La3C2I (P-3m1)

La3C2I was modelled from Y3C2I (P-3m1; itself a randomly generated crystal) by replacing Y by La.

PBE: plane-wave DFT (VASP), gave the structure
PET-OMAD-S: machine-learned potential, relaxed for itself
PBEsol: plane-wave DFT (Quantum ESPRESSO), relaxed for itself

Computing times, on virtual CPUs of a shared server
Method | k-points | One run
PBE (VASP) | 8×8×3 | not given
PBEsol (Quantum ESPRESSO) | 8×8×3 | 10 min on 1 CPU
PET-OMAD-S | n/a | under 1 s on 1 CPU
One run is the wall time to compute the 6-atom cell from scratch, at fixed geometry with those k-points, plus any analysis of its bands, orbitals and charges, which differs between methods.

A machine-learned potential finds that this structure, once disturbed, distorts and gains at least 7 meV per atom. The formation energy's elemental references include diamond-cubic C and the I2 molecule.

Method | Formation energy (eV/atom) | Volume per atom (Å³) | Bulk modulus (GPa) | Highest TO phonon at Γ (cm⁻¹)
PBE | −0.530 | 25.45 | n/a | 440
PET-OMAD-S | −0.409 | 24.32 | 72 | 400
PBEsol | −0.502 | 24.30 | n/a | n/a

It has no band gap in PBE.

At 0 K, PBE finds it unstable, with imaginary vibration at the zone centre (down to 164i cm⁻¹).

The crystal is trigonal, P-3m1 (No. 164), with a = 3.953 Å, c = 11.283 Å. Its sites are C 2d (1/3, 2/3, 0.3454); La 2d (2/3, 1/3, 0.2375), 1b (0, 0, 1/2); I 1a (0, 0, 0).